Relaxed structures from a DFT study of SiHBr adsorbed on W(110)

They can include metastable forms and reference structures, such as a clean host or a free molecule. Learned potentials proposed many of the starting structures, and made any amorphous part.

A slab (BrHSiW64), relaxed in rev-vdW-DF2 with the first 32 atoms held:
67
Lattice="10.9878 0 0 -3.6626 10.3594 0 0 0 25" pbc="T T F"
W 0 0 6
W 2.747 0 6
W 5.494 0 6
W 8.241 0 6
W -0.916 2.59 6
W 1.831 2.59 6
W 4.578 2.59 6
W 7.325 2.59 6
W -1.831 5.18 6
W 0.916 5.18 6
W 3.663 5.18 6
W 6.41 5.18 6
W -2.747 7.769 6
W 0 7.769 6
W 2.747 7.769 6
W 5.494 7.769 6
W 0.916 1.295 8.243
W 3.663 1.295 8.243
W 6.41 1.295 8.243
W 9.156 1.295 8.243
W 0 3.885 8.243
W 2.747 3.885 8.243
W 5.494 3.885 8.243
W 8.241 3.885 8.243
W -0.916 6.475 8.243
W 1.831 6.475 8.243
W 4.578 6.475 8.243
W 7.325 6.475 8.243
W -1.831 9.064 8.243
W 0.916 9.064 8.243
W 3.663 9.064 8.243
W 6.41 9.064 8.243
W 0.003 0 10.498
W 2.76 0.02 10.461
W -0.916 2.592 10.486
W 1.826 2.596 10.49
W 4.581 2.593 10.494
W 7.329 2.58 10.49
W 0.903 5.19 10.496
W 3.652 5.182 10.491
W 6.396 5.16 10.464
W 9.148 5.185 10.496
W -2.741 7.773 10.472
W 0.003 7.774 10.497
W 2.75 7.77 10.487
W 5.503 7.764 10.496
W 1.839 10.357 10.491
W 4.59 10.351 10.494
W 3.657 1.286 12.645
W 5.482 3.868 12.638
W 8.248 3.859 12.648
W 0.905 1.311 12.66
W 6.412 1.286 12.656
W 9.166 1.288 12.661
W -0.013 3.902 12.663
W 2.737 3.883 12.657
W 7.291 6.428 12.69
W -0.914 6.487 12.719
W 1.82 6.479 12.663
W 4.552 6.473 12.651
W -1.8 9.116 12.671
W 0.931 9.056 12.658
W 3.688 9.058 12.661
W 6.429 9.081 12.704
H 7.133 6.483 14.512
Si -2.654 7.735 14.519
Br -2.617 7.781 16.753

A slab (BrHSiW64), relaxed in rev-vdW-DF2 with the first 32 atoms held:
67
Lattice="10.9878 0 0 -3.6626 10.3594 0 0 0 25" pbc="T T F"
W 0 0 6
W 2.747 0 6
W 5.494 0 6
W 8.241 0 6
W -0.916 2.59 6
W 1.831 2.59 6
W 4.578 2.59 6
W 7.325 2.59 6
W -1.831 5.18 6
W 0.916 5.18 6
W 3.663 5.18 6
W 6.41 5.18 6
W -2.747 7.769 6
W 0 7.769 6
W 2.747 7.769 6
W 5.494 7.769 6
W 0.916 1.295 8.243
W 3.663 1.295 8.243
W 6.41 1.295 8.243
W 9.156 1.295 8.243
W 0 3.885 8.243
W 2.747 3.885 8.243
W 5.494 3.885 8.243
W 8.241 3.885 8.243
W -0.916 6.475 8.243
W 1.831 6.475 8.243
W 4.578 6.475 8.243
W 7.325 6.475 8.243
W -1.831 9.064 8.243
W 0.916 9.064 8.243
W 3.663 9.064 8.243
W 6.41 9.064 8.243
W -0.005 0.012 10.493
W 2.748 0 10.484
W 5.496 -0.001 10.491
W -0.914 2.598 10.484
W 1.837 2.589 10.49
W 4.583 2.59 10.487
W 7.336 2.58 10.497
W 0.913 5.177 10.496
W 3.668 5.178 10.496
W 6.413 5.178 10.487
W 9.152 5.184 10.487
W -0.007 7.771 10.488
W 2.729 7.758 10.47
W 5.482 7.768 10.491
W 8.234 7.775 10.489
W 4.589 10.353 10.49
W 0.948 1.306 12.642
W 0.013 3.903 12.639
W 8.236 3.915 12.649
W 3.673 1.297 12.658
W 6.389 1.294 12.654
W 9.175 1.331 12.729
W 2.756 3.889 12.664
W 5.5 3.878 12.658
W -0.917 6.484 12.658
W 1.831 6.476 12.65
W 4.581 6.459 12.651
W 7.33 6.473 12.66
W 3.611 9.041 12.668
W -1.813 9.065 12.666
W 0.888 9.064 12.657
W 6.475 9.05 12.706
H 6.463 9.114 14.619
Si 4.894 9.685 14.65
Br 9.209 1.548 15.396

A slab (BrHSiW64), relaxed in rev-vdW-DF2 with the first 32 atoms held:
67
Lattice="10.9878 0 0 -3.6626 10.3594 0 0 0 25" pbc="T T F"
W 0 0 6
W 2.747 0 6
W 5.494 0 6
W 8.241 0 6
W -0.916 2.59 6
W 1.831 2.59 6
W 4.578 2.59 6
W 7.325 2.59 6
W -1.831 5.18 6
W 0.916 5.18 6
W 3.663 5.18 6
W 6.41 5.18 6
W -2.747 7.769 6
W 0 7.769 6
W 2.747 7.769 6
W 5.494 7.769 6
W 0.916 1.295 8.243
W 3.663 1.295 8.243
W 6.41 1.295 8.243
W 9.156 1.295 8.243
W 0 3.885 8.243
W 2.747 3.885 8.243
W 5.494 3.885 8.243
W 8.241 3.885 8.243
W -0.916 6.475 8.243
W 1.831 6.475 8.243
W 4.578 6.475 8.243
W 7.325 6.475 8.243
W -1.831 9.064 8.243
W 0.916 9.064 8.243
W 3.663 9.064 8.243
W 6.41 9.064 8.243
W 2.733 0.01 10.499
W 5.484 0.001 10.493
W 10.982 0.004 10.497
W 1.826 2.594 10.497
W 4.574 2.593 10.491
W 7.323 2.575 10.487
W 10.061 2.598 10.491
W -1.818 5.186 10.487
W 0.938 5.199 10.453
W 3.673 5.178 10.486
W 6.428 5.166 10.505
W -0.004 7.778 10.493
W 2.747 7.769 10.49
W 5.5 7.76 10.486
W 8.237 7.772 10.491
W 4.567 10.332 10.453
W 9.114 1.219 12.641
W 0.058 3.95 12.641
W 1.828 6.472 12.636
W 3.664 9.069 12.636
W 0.891 1.312 12.722
W 3.637 1.299 12.662
W 6.386 1.296 12.651
W 2.768 3.883 12.664
W 5.492 3.883 12.671
W -0.924 6.497 12.651
W 4.581 6.473 12.653
W 7.326 6.477 12.671
W 6.419 9.045 12.664
W -1.843 9.087 12.662
W 0.915 9.065 12.663
W 8.22 3.899 12.784
Si 9.815 2.772 14.463
H 8.257 3.874 14.588
Br 10.001 2.639 16.682
